Relaxed structures from a DFT study of the aqueous equilibrium [HfCl(OH)(H2O)6]²⁺ ⇌ [HfCl(OH)2(H2O)4]⁺ + H2O + H⁺

They can include metastable forms and fragments. Learned potentials proposed many of the starting structures.

A dissolved species (1 Cl, 13 H, 1 Hf and 7 O atoms, charge +2, singlet), relaxed in B3LYP-D4 in a continuum of water:
22
pbc="F F F"
Hf 0.309 -0.196 0.274
Cl 2.118 0.494 1.88
O -0.644 1.564 1.552
O -1.922 -0.208 -0.113
O 0.619 -2.159 0.322
O 2.273 -0.211 -0.942
O -0.648 -0.981 2.186
O -0.073 -0.768 -1.938
O 0.453 1.734 -0.912
H -1.388 2.059 1.17
H -0.032 2.225 1.916
H -2.563 -0.013 0.592
H -2.283 0.164 -0.935
H 1.117 -2.609 -0.375
H 2.269 -0.799 -1.716
H 3.098 -0.378 -0.458
H -1.287 -0.423 2.66
H -1.002 -1.885 2.163
H -0.537 -1.611 -2.07
H -0.492 -0.126 -2.536
H -0.286 2.364 -0.947
H 0.9 1.763 -1.774

A dissolved species (1 Cl, 11 H, 1 Hf and 6 O atoms, charge +2, singlet), relaxed in B3LYP-D4 in a continuum of water:
19
pbc="F F F"
Hf 0.442 -0.239 0.225
Cl 1.643 -0.59 2.41
O -0.608 -1.927 1.232
O -1.224 0.97 1.117
O 0.207 1.243 -1.505
O 1.619 1.624 0.57
O 1.653 -1.23 -0.864
O -1.272 -1.043 -1.061
H 2.175 -1.703 -1.521
H -1.421 -2.323 0.875
H 2.274 1.738 1.278
H -1.301 1.931 0.989
H -2.005 -0.424 -1.224
H -0.531 1.874 -1.44
H 0.14 0.839 -2.388
H 1.818 2.246 -0.151
H -1.008 -1.384 -1.933
H -0.479 -2.219 2.148
H -2.122 0.62 1.243

A dissolved species (1 Cl, 9 H, 1 Hf and 5 O atoms, charge +2, singlet), relaxed in B3LYP-D4 in a continuum of water:
16
pbc="F F F"
Hf -0.318 -0.377 -0.341
Cl -0.153 -2.784 -0.655
O 1.196 0.122 -1.813
O -1.752 -0.006 -1.53
O 0.029 1.708 0.365
O 1.404 -0.71 1.062
O -1.591 -0.493 1.412
H -2.469 0.174 -2.148
H -0.182 1.973 1.277
H 2.155 0.154 -1.648
H -2.548 -0.324 1.42
H 1.828 0 1.574
H 0.824 2.201 0.094
H 1.846 -1.545 1.289
H -1.284 -0.6 2.329
H 1.016 0.507 -2.688

A dissolved species (1 Cl, 13 H, 1 Hf and 7 O atoms, charge +2, singlet), relaxed in B3LYP-D4 in a continuum of water:
22
pbc="F F F"
Hf 0.266 -0.166 0.232
Cl 2.089 0.53 1.814
O -0.72 1.574 1.493
O -1.972 -0.104 -0.121
O 0.479 -2.14 0.224
O 2.24 -0.288 -0.976
O -0.611 -0.956 2.195
O -0.14 -0.593 -1.996
O 0.476 1.771 -0.946
H -1.429 2.106 1.093
H -0.138 2.194 1.963
H -2.359 -0.649 -0.827
H -2.584 -0.146 0.633
H 0.952 -2.6 -0.485
H 2.196 -0.845 -1.772
H 3.048 -0.536 -0.498
H -1.242 -0.395 2.676
H -0.977 -1.855 2.169
H -0.503 -1.466 -2.22
H -0.615 0.059 -2.539
H 1.201 1.869 -1.587
H 0.343 2.637 -0.526

A dissolved species (1 Cl, 9 H, 1 Hf and 5 O atoms, charge +2, singlet), relaxed in B3LYP-D4 in a continuum of water:
16
pbc="F F F"
Hf 0.341 -0.434 -0.237
Cl 0.768 -2.722 0.468
O -0.916 -0.365 1.62
O -1.488 -0.937 -1.292
O 1.868 0.494 0.994
O -0.465 1.637 -0.399
O 1.414 -0.396 -1.804
H -1.411 0.42 1.91
H -1.033 -1.056 2.293
H -2.374 -0.992 -0.894
H -1.571 -1.016 -2.258
H 1.756 0.764 1.921
H 2.713 0.845 0.664
H -0.173 2.341 0.205
H -1.402 1.798 -0.604
H 1.973 -0.38 -2.588

A dissolved species with 12 outer waters (1 Cl, 37 H, 1 Hf and 19 O atoms, charge +2, singlet), relaxed in B3LYP-D4 in a continuum of water:
58
pbc="F F F"
Hf 1.056 -0.342 0.374
Cl 3.012 0.123 1.969
O 0.023 1.029 1.854
O -1.199 -0.691 0.155
O 1.397 -2.337 0.004
O 3.025 -0.267 -0.912
O 0.428 -1.486 2.297
O 0.557 -0.415 -1.819
O 1.244 1.72 -0.389
H -0.733 1.591 1.532
H 0.594 1.65 2.381
H -1.336 -1.568 -0.289
H -1.702 -0.751 1.016
H 1.951 -2.562 -0.768
H 3.094 -1.013 -1.557
H 3.822 -0.306 -0.359
H -0.491 -1.319 2.6
H 0.584 -2.459 2.333
H 0.431 -1.252 -2.328
H 0.076 0.297 -2.311
H 1.548 1.971 -1.306
H 0.93 2.551 0.053
O 1.489 2.946 3.074
H 2.398 2.652 2.9
H 1.262 3.534 2.321
O 1.226 -4.092 2.014
H 0.531 -4.74 1.825
H 1.383 -3.62 1.156
O 1.763 2.559 -2.855
H 2.392 2.027 -3.367
H 0.874 2.273 -3.161
O -1.022 -3.207 -0.872
H -0.122 -3.086 -0.47
H -1.428 -3.959 -0.416
O -2.002 2.679 1.155
H -2.596 2.399 1.886
H -2.364 2.286 0.328
O -2.585 1.334 -1.17
H -2.162 0.536 -0.775
H -3.495 1.073 -1.379
O -2.289 -0.898 2.577
H -2.951 -1.59 2.725
H -2.693 -0.055 2.897
O -3.354 1.544 3.311
H -4.323 1.574 3.364
H -3.045 1.88 4.168
O 0.363 3.993 0.768
H -0.579 3.742 0.914
H 0.356 4.803 0.236
O 2.891 -2.518 -2.44
H 2.059 -2.722 -2.919
H 3.523 -3.22 -2.656
O 0.255 -2.727 -3.234
H -0.24 -2.675 -4.066
H -0.351 -3.125 -2.568
O -0.782 1.505 -3.203
H -1.155 1.178 -4.036
H -1.537 1.555 -2.565

A dissolved species with 12 outer waters (1 Cl, 37 H, 1 Hf and 19 O atoms, charge +2, singlet), relaxed in B3LYP-D4 in a continuum of water:
58
pbc="F F F"
Hf 1.3 -0.314 0.88
Cl 3.164 0.308 2.515
O 0.287 1.242 2.226
O -0.939 -0.447 0.546
O 1.601 -2.321 0.806
O 3.293 -0.439 -0.331
O 0.488 -1.262 2.855
O 0.891 -0.685 -1.338
O 1.554 1.648 -0.097
H -0.332 1.937 1.859
H 0.862 1.684 2.868
H -1.19 -1.211 -0.031
H -1.51 -0.489 1.367
H 2.148 -2.674 0.077
H 3.351 -1.272 -0.865
H 4.081 -0.417 0.235
H -0.447 -1.031 3.072
H 0.536 -2.231 2.83
H 0.274 -1.432 -1.477
H 0.558 0.039 -1.933
H 1.98 1.794 -0.988
H 1.429 2.538 0.317
O -4.528 1.637 -1.626
H -4.759 0.879 -2.185
H -5.107 1.553 -0.852
O -1.316 3.162 1.289
H -0.55 3.75 1.117
H -1.568 2.781 0.411
O 3.142 -2.877 -1.518
H 2.387 -3.211 -2.066
H 3.839 -3.548 -1.569
O -1.864 1.76 -0.978
H -2.824 1.68 -1.194
H -1.627 0.946 -0.484
O 2.435 2.164 -2.544
H 1.569 1.88 -2.914
H 3.082 1.529 -2.887
O -1.138 -2.599 -1.171
H -1.999 -2.766 -1.583
H -1.013 -3.285 -0.458
O -2.764 2.081 3.408
H -3.702 2.317 3.341
H -2.319 2.573 2.683
O -0.111 1.231 -2.966
H -0.83 1.522 -2.345
H -0.553 0.887 -3.757
O -0.416 -4.088 0.918
H 0.386 -3.497 0.94
H -0.077 -4.981 0.755
O 1.23 4.184 0.842
H 1.471 4.849 0.177
H 1.74 4.422 1.634
O -2.151 -0.505 2.898
H -2.903 -1.089 3.079
H -2.439 0.419 3.13
O 0.925 -3.799 -2.828
H 0.157 -3.426 -2.346
H 0.818 -3.495 -3.742

A dissolved species with 12 outer waters (1 Cl, 35 H, 1 Hf and 18 O atoms, charge +2, singlet), relaxed in B3LYP-D4 in a continuum of water:
55
pbc="F F F"
Hf 1.288 -0.704 1.609
Cl 1.297 -1.742 3.932
O -0.501 -1.948 1.634
O 0.139 1.062 2.366
O 2.344 0.931 0.444
O 3.066 0.159 2.75
O 2.37 -1.98 0.638
O 0.065 -0.292 -0.283
H 2.65 -2.234 -0.268
H -0.98 -2.353 0.845
H 3.102 0.168 3.72
H 0.191 1.865 1.785
H -0.922 -0.124 -0.134
H 1.85 1.776 0.371
H 2.69 0.698 -0.474
H 3.432 0.995 2.416
H 0.376 0.465 -0.805
H -1.116 -2.004 2.421
H -0.83 0.942 2.584
O 0.098 1.682 -3.155
H 0.368 0.752 -3.117
H 0.876 2.199 -2.831
O 0.122 -2.294 -2.249
H 0.11 -1.529 -1.63
H -0.249 -1.96 -3.08
O 0.494 3.025 0.492
H -0.312 2.96 -0.085
H 0.502 3.926 0.851
O 2.837 -2.397 -2.031
H 1.884 -2.499 -2.271
H 3.325 -3.086 -2.507
O -2.448 0.35 0.05
H -3.082 -0.251 -0.405
H -2.376 1.185 -0.471
O 1.974 3.357 -2.042
H 1.588 3.354 -1.144
H 2.871 3.008 -1.924
O -2.291 -1.902 3.583
H -1.893 -1.948 4.466
H -2.473 -0.944 3.43
O -4.041 -1.617 -1.018
H -4.269 -1.623 -1.961
H -4.873 -1.805 -0.555
O -1.591 2.582 -1.221
H -1.059 2.233 -1.984
H -2.109 3.322 -1.571
O 3.275 0.306 -1.931
H 3.168 -0.668 -2.061
H 2.726 0.719 -2.615
O -2.471 0.683 2.709
H -3.026 1.413 3.022
H -2.629 0.6 1.732
O -1.769 -3.142 -0.34
H -2.592 -2.659 -0.572
H -1.18 -3.013 -1.114

A dissolved species with 12 outer waters (1 Cl, 35 H, 1 Hf and 18 O atoms, charge +2, singlet), relaxed in B3LYP-D4 in a continuum of water:
55
pbc="F F F"
Hf 1.012 -1.342 -0.356
Cl 3.2 -2.222 0.688
O 0.456 -3.029 0.959
O -0.262 -0.282 1.137
O 0.27 0.194 -1.801
O 2.196 0.453 -0.083
O 1.619 -2.176 -2.077
O -1.014 -2.159 -0.992
H 2.187 -2.957 -2.132
H -0.478 -3.258 1.29
H 2.783 0.649 0.699
H -0.171 0.697 1.306
H -1.797 -1.758 -0.526
H -0.32 0.943 -1.473
H -0.143 -0.174 -2.609
H 2.068 1.327 -0.566
H -1.168 -2.081 -1.96
H 1.096 -3.352 1.613
H -1.235 -0.471 1.101
O -2.805 -0.89 0.516
H -3.264 -0.136 0.055
H -3.472 -1.364 1.035
O -0.238 2.354 1.546
H -0.796 2.635 2.287
H 0.623 2.84 1.642
O 2.198 3.521 1.614
H 2.787 2.783 1.907
H 2.426 4.292 2.154
O 3.575 1.222 2.075
H 3.257 0.572 2.752
H 4.543 1.165 2.078
O -1.896 -3.638 1.867
H -1.835 -4.417 2.441
H -2.484 -3.91 1.117
O 2.186 2.871 -1.093
H 1.452 3.279 -1.598
H 2.19 3.318 -0.219
O -3.758 1.193 -0.882
H -2.892 1.668 -0.957
H -4.347 1.805 -0.416
O 2.574 -0.79 3.606
H 2.666 -1.415 2.862
H 1.615 -0.681 3.714
O 0.063 4.066 -2.539
H -0.055 5.022 -2.422
H 0.049 3.924 -3.499
O -1.228 2.191 -0.994
H -0.896 2.937 -1.544
H -0.911 2.368 -0.075
O -0.563 -1.683 -3.643
H -0.748 -1.955 -4.554
H 0.322 -2.041 -3.402
O -3.392 -4.318 -0.318
H -4.298 -3.972 -0.308
H -2.947 -3.822 -1.025

A dissolved species (1 Cl, 8 H, 1 Hf and 5 O atoms, charge +1, singlet), relaxed in B3LYP-D4 in a continuum of water:
15
pbc="F F F"
Hf 0.014 -0.361 -0.694
Cl 0.542 0.906 -2.744
O 1.199 -1.864 -0.972
O -0.547 -0.874 1.422
O -1.698 -1.172 -1.242
O -0.99 1.596 -0.075
O 1.689 0.668 0.44
H 1.993 -2.406 -1.017
H -1.478 -1.035 1.652
H -0.135 -0.425 2.179
H -2.602 -0.834 -1.176
H -1.249 1.73 0.853
H -0.747 2.468 -0.428
H 2.457 0.176 0.774
H 1.553 1.429 1.029

A dissolved species (1 Cl, 10 H, 1 Hf and 6 O atoms, charge +1, singlet), relaxed in B3LYP-D4 in a continuum of water:
18
pbc="F F F"
Hf 0.223 -0.307 -0.139
Cl -0.913 -1.797 1.554
O -1.878 0.744 -0.057
O -1.182 -1.096 -1.73
O 0.289 1.165 1.705
O 0.713 1.325 -1.16
O 2.15 -0.493 1.033
O 1.373 -1.639 -1.104
H 0.388 2.229 -1.045
H 0.143 2.094 1.461
H -2.115 -0.829 -1.681
H -1.849 1.707 -0.19
H 2.456 0.241 1.591
H 1.167 -2.057 -1.95
H -2.422 0.601 0.736
H 2.916 -0.865 0.566
H -0.304 0.992 2.456
H -1.155 -2.015 -2.044

A dissolved species (1 Cl, 12 H, 1 Hf and 7 O atoms, charge +1, singlet), relaxed in B3LYP-D4 in a continuum of water:
21
pbc="F F F"
Hf 0.28 -0.127 -0.032
Cl 1.222 1.607 -1.864
O 0.45 1.959 0.93
O 0.625 -1.277 -2.044
O 2.236 -0.562 0.211
O -1.484 0.487 -1.387
O -0.584 -1.932 0.25
O 0.666 -0.474 2.229
O -1.669 0.319 1.31
H -0.062 2.241 1.706
H 0.541 2.724 0.338
H 1.18 -0.786 -2.674
H 1.044 -2.147 -1.935
H 2.83 -0.51 -0.55
H -2.269 -0.086 -1.365
H -1.301 0.678 -2.322
H -0.844 -2.489 -0.496
H 0.046 -0.052 2.847
H 1.562 -0.235 2.518
H -2.275 -0.438 1.257
H -2.194 1.101 1.074

A dissolved species (1 Cl, 8 H, 1 Hf and 5 O atoms, charge +1, singlet), relaxed in B3LYP-D4 in a continuum of water:
15
pbc="F F F"
Hf -0.558 -0.494 -0.236
Cl -2.461 0.342 -1.565
O 0.04 -1.957 -1.414
O 0.577 1.095 -1.415
O -1.549 -1.512 1.079
O 1.445 -0.644 0.776
O -0.68 1.282 1.181
H -2.096 -1.671 1.856
H 1.791 0.084 1.32
H 1.466 1.364 -1.128
H 0.64 -1.952 -2.173
H -0.096 2.056 1.111
H 0.162 1.879 -1.812
H 2.199 -1.029 0.298
H -0.879 1.155 2.123

A dissolved species with 12 outer waters (1 Cl, 32 H, 1 Hf and 17 O atoms, charge +1, singlet), relaxed in B3LYP-D4 in a continuum of water:
51
pbc="F F F"
Hf -1.363 -0.913 0.194
Cl -3.231 0.389 -0.854
O -1.241 -2.289 -1.255
O -0.093 0.623 -0.803
O -2.594 -1.921 1.42
O 0.505 -1.796 0.922
O -1.02 0.403 1.934
H -3.224 -1.513 2.032
H 1.228 -1.213 1.281
H 0.89 0.443 -0.876
H -0.659 -3.065 -1.219
H -0.296 1.083 1.97
H -0.18 1.598 -0.554
H 0.921 -2.52 0.363
H -1.109 0.025 2.861
O -0.306 4.008 -2.829
H -0.279 3.102 -3.214
H 0.481 4.454 -3.178
O 1.349 -3.655 -0.73
H 1.745 -3.147 -1.491
H 2.003 -4.323 -0.475
O -2.874 3.302 0.613
H -3.129 2.421 0.278
H -2.954 3.231 1.577
O 2.434 -0.099 1.677
H 2.024 0.774 1.888
H 3.097 -0.273 2.362
O 2.204 -2.055 -2.722
H 2.369 -1.257 -2.174
H 1.342 -1.882 -3.169
O -1.229 -0.653 4.347
H -1.158 -1.621 4.153
H -0.464 -0.443 4.905
O 0.99 2.208 1.976
H 1.019 2.825 2.723
H 0.713 2.733 1.189
O -0.27 3.18 -0.225
H -0.224 3.593 -1.123
H -1.197 3.314 0.093
O -1.245 -3.243 3.437
H -1.693 -2.885 2.632
H -0.362 -3.5 3.133
O 2.511 0.156 -1.024
H 3.021 0.925 -1.321
H 2.721 0.041 -0.066
O -0.195 1.286 -3.579
H -0.212 1.019 -2.635
H 0.743 1.246 -3.823
O -0.342 -1.635 -3.798
H -0.761 -1.814 -2.923
H -0.405 -0.666 -3.902

A dissolved species with 12 outer waters (1 Cl, 32 H, 1 Hf and 17 O atoms, charge +1, singlet), relaxed in B3LYP-D4 in a continuum of water:
51
pbc="F F F"
Hf -1.978 -1.133 -0.248
Cl -4.118 -0.456 -1.32
O -1.395 -2.459 -1.656
O -1.003 0.409 -1.522
O -2.766 -2.469 1.016
O -0.042 -1.227 0.747
O -2.269 0.503 1.224
H -3.54 -3.046 0.953
H 0.318 -0.378 1.158
H -0.017 0.336 -1.7
H -1.106 -2.154 -2.529
H -1.874 1.405 1.038
H -1.264 1.353 -1.656
H 0.725 -1.666 0.269
H -1.958 0.293 2.157
O 0.917 1.006 1.756
H 0.314 1.713 1.429
H 1.749 1.113 1.238
O -1.216 0.008 3.612
H -1.256 -0.982 3.639
H -0.31 0.223 3.329
O 4.255 -1.379 0.584
H 4.262 -1.628 1.521
H 3.479 -1.851 0.196
O 2.328 0.974 -4.482
H 1.591 0.922 -5.111
H 3.028 0.436 -4.885
O -1.609 -2.697 3.486
H -0.805 -3.231 3.394
H -2.013 -2.683 2.581
O 1.965 -2.254 -0.634
H 1.871 -1.567 -1.334
H 1.576 -3.091 -0.988
O 1.575 0.119 -1.977
H 2.15 0.576 -1.318
H 1.872 0.416 -2.869
O 3.125 1.055 0.114
H 3.643 0.236 0.331
H 3.766 1.781 0.08
O -1.014 2.803 0.863
H -1.159 3.067 -0.071
H -1.321 3.55 1.431
O 0.469 -4.421 -1.342
H -0.287 -3.791 -1.467
H 0.582 -4.856 -2.2
O -1.833 4.776 2.578
H -1.547 5.673 2.343
H -2.799 4.841 2.649
O -1.573 3.045 -1.843
H -2.483 3.288 -2.079
H -1.008 3.501 -2.487

A dissolved species with 12 outer waters (1 Cl, 34 H, 1 Hf and 18 O atoms, charge +1, singlet), relaxed in B3LYP-D4 in a continuum of water:
54
pbc="F F F"
Hf -0.26 -0.852 -0.371
Cl -1.694 -2.855 0.332
O -2.14 0.263 0.303
O -1.655 -0.643 -2.096
O 0.12 -0.085 1.789
O 0.555 0.997 -0.739
O 1.402 -2.025 0.556
O 0.801 -1.647 -1.918
H 0.139 1.758 -0.29
H -0.257 0.797 1.923
H -2.398 0.024 -2.105
H -2.005 1.246 0.287
H 1.699 -1.957 1.511
H 0.587 -1.439 -2.842
H -2.493 0.04 1.209
H 2.227 -2.047 0.01
H -0.161 -0.617 2.585
H -1.252 -0.623 -3.002
O -0.803 -1.483 3.868
H -0.507 -1.304 4.774
H -0.596 -2.435 3.681
O -3.106 -0.399 2.726
H -2.355 -0.789 3.228
H -3.392 0.365 3.25
O -0.242 -3.979 2.973
H -0.597 -3.764 2.086
H 0.72 -4.011 2.848
O -3.567 1.196 -2.414
H -3.019 2.013 -2.491
H -4.106 1.329 -1.619
O 3.424 -1.671 -1.259
H 3.531 -0.74 -0.962
H 2.559 -1.655 -1.74
O 3.215 0.933 -0.215
H 2.244 1.021 -0.412
H 3.637 1.713 -0.606
O 0.461 1.943 -3.247
H 1.277 2.42 -3.462
H 0.588 1.575 -2.327
O -1.806 3.298 -2.558
H -1.959 4.129 -3.031
H -0.964 2.918 -2.917
O -0.222 -0.443 -4.356
H -0.629 -0.428 -5.235
H 0.065 0.483 -4.157
O -1.445 2.867 0.119
H -1.632 3.188 -0.796
H -1.732 3.57 0.721
O 2.412 -1.862 3
H 2.896 -1.005 2.879
H 1.699 -1.664 3.627
O 3.748 0.447 2.435
H 3.54 0.672 1.494
H 3.447 1.212 2.949

A dissolved species with 12 outer waters (1 Cl, 34 H, 1 Hf and 18 O atoms, charge +1, singlet), relaxed in B3LYP-D4 in a continuum of water:
54
pbc="F F F"
Hf 0.84 -1.196 0.631
Cl 1.329 -2.552 2.723
O -1.358 -1.387 1.16
O -0.001 -3.107 -0.203
O 0.395 0.491 2.098
O 0.165 0.076 -0.831
O 2.713 -0.043 1.047
O 2.271 -1.882 -0.675
H -0.549 0.72 -0.633
H 0.581 1.438 1.868
H -0.893 -3.488 -0.026
H -1.983 -1.44 0.38
H 2.863 0.718 1.675
H 2.022 -2.462 -1.411
H -1.773 -0.789 1.827
H 3.322 0.09 0.277
H -0.475 0.499 2.568
H 0.228 -3.335 -1.144
O -0.991 -1.2 -2.887
H -1.118 -0.597 -3.634
H -0.511 -0.677 -2.185
O -2.133 0.414 3.01
H -2.557 1.246 2.661
H -2.471 0.264 3.905
O 0.704 -3.321 -2.766
H 0.076 -2.601 -3.026
H 0.458 -4.1 -3.287
O 1.84 1.661 -2.183
H 1.227 1.012 -1.731
H 1.65 1.58 -3.131
O 0.501 3.688 -0.964
H 1.058 3.067 -1.5
H 0.601 4.568 -1.358
O -2.46 -4.306 -0.02
H -2.481 -5.153 -0.492
H -2.86 -4.488 0.845
O 3.259 2.103 2.542
H 2.452 2.624 2.32
H 3.219 1.967 3.501
O 0.868 3.116 1.661
H 0.761 3.408 0.721
H 0.265 3.666 2.184
O 4.01 0.05 -1.353
H 3.453 -0.77 -1.298
H 3.393 0.706 -1.746
O -3.101 2.599 1.799
H -2.602 2.512 0.948
H -2.801 3.435 2.187
O -1.727 2.145 -0.525
H -1.036 2.815 -0.743
H -2.324 2.133 -1.288
O -2.972 -1.7 -0.955
H -2.969 -2.669 -0.821
H -2.377 -1.547 -1.723

A dissolved species with 12 outer waters (1 Cl, 36 H, 1 Hf and 19 O atoms, charge +1, singlet), relaxed in B3LYP-D4 in a continuum of water:
57
pbc="F F F"
Hf 0.177 0.097 -1.451
Cl 1.681 1.006 -3.656
O 1.061 2.149 -1.027
O 0.143 -1.499 -3.142
O 1.976 -0.824 -1.119
O -1.376 0.742 -2.946
O -1.131 -1.357 -0.767
O 0.534 0.231 0.746
O -1.558 1.435 -0.476
H 0.705 2.706 -0.285
H 1.303 2.721 -1.772
H 0.689 -1.21 -3.893
H 0.51 -2.392 -2.848
H 2.51 -1.049 -1.892
H -1.934 1.465 -2.619
H -1.274 0.83 -3.936
H -1.697 -1.752 -1.461
H -0.081 -0.053 1.47
H 1.427 -0.036 1.048
H -2.171 0.903 0.082
H -1.235 2.166 0.103
O 0.015 -3.545 0.229
H -0.449 -2.718 -0.096
H -0.693 -4.184 0.404
O -2.858 -0.455 1.049
H -3.764 -0.769 0.914
H -2.283 -0.955 0.404
O -0.868 -0.386 2.951
H -0.645 0.529 3.244
H -1.749 -0.356 2.518
O 2.896 1.285 3.083
H 2.982 0.539 2.446
H 3.454 1.99 2.721
O -0.236 3.296 1.005
H -0.053 2.93 1.915
H -0.441 4.236 1.111
O 1.074 -3.818 -2.296
H 0.671 -4.572 -2.752
H 0.724 -3.854 -1.37
O -2.508 -2.467 -3.045
H -3.2 -1.867 -3.361
H -1.679 -2.109 -3.419
O 2.976 -0.951 1.402
H 2.393 -1.618 1.842
H 2.798 -1.04 0.431
O -0.848 0.911 -5.538
H -1.145 1.724 -5.976
H 0.093 1.068 -5.315
O 0.267 2.098 3.363
H 1.215 1.822 3.295
H 0.196 2.644 4.18
O 1.046 -2.535 2.604
H 0.68 -2.96 1.793
H 0.401 -1.829 2.809
O 0.049 3.628 5.66
H -0.757 3.429 6.164
H -0.013 4.577 5.471

A dissolved species with 12 outer waters (1 Cl, 36 H, 1 Hf and 19 O atoms, charge +1, singlet), relaxed in B3LYP-D4 in a continuum of water:
57
pbc="F F F"
Hf 0.349 -0.3 -0.174
Cl 2.265 1.468 -1.56
O 0.527 1.655 0.927
O 0.776 -1.244 -2.193
O 2.231 -1.042 0.247
O -0.768 0.939 -1.679
O -0.625 -2.114 -0.125
O 0.375 -0.794 2.112
O -1.748 0.144 0.692
H 0.143 1.688 1.842
H 0.262 2.506 0.489
H 1.079 -0.756 -3
H 1.224 -2.134 -2.198
H 2.887 -0.875 -0.444
H -1.675 0.607 -1.974
H -0.294 1.212 -2.479
H -0.218 -2.841 -0.617
H -0.099 -0.142 2.675
H 1.281 -0.868 2.508
H -2.455 -0.473 0.405
H -2.112 1.061 0.58
O 3.006 -0.915 2.84
H 3.246 -1.846 3.052
H 2.979 -0.901 1.854
O -2.736 2.653 0.49
H -3.452 2.813 -0.143
H -1.975 3.215 0.197
O -3.098 0.02 -2.459
H -3.807 0.672 -2.351
H -3.297 -0.693 -1.807
O 1.947 -3.66 -2.131
H 1.368 -4.367 -2.455
H 2.063 -3.839 -1.168
O -3.215 -1.871 -0.495
H -2.268 -2.175 -0.386
H -3.787 -2.549 -0.109
O 3.607 -3.657 3.066
H 3.126 -3.799 2.217
H 3.087 -4.134 3.731
O -2.996 2.599 3.224
H -3.025 2.662 2.239
H -3.729 2.012 3.464
O 2.213 -3.706 0.647
H 1.315 -3.933 0.933
H 2.198 -2.713 0.546
O -0.561 1.447 3.387
H -0.083 1.794 4.155
H -1.469 1.851 3.41
O 1.698 0.151 -4.328
H 1.011 0.601 -4.843
H 2.022 0.823 -3.691
O -0.435 3.952 -0.123
H -0.215 4.77 0.347
H -0.103 4.066 -1.052
O 0.672 4.007 -2.587
H 1.209 3.206 -2.397
H 0.079 3.745 -3.309
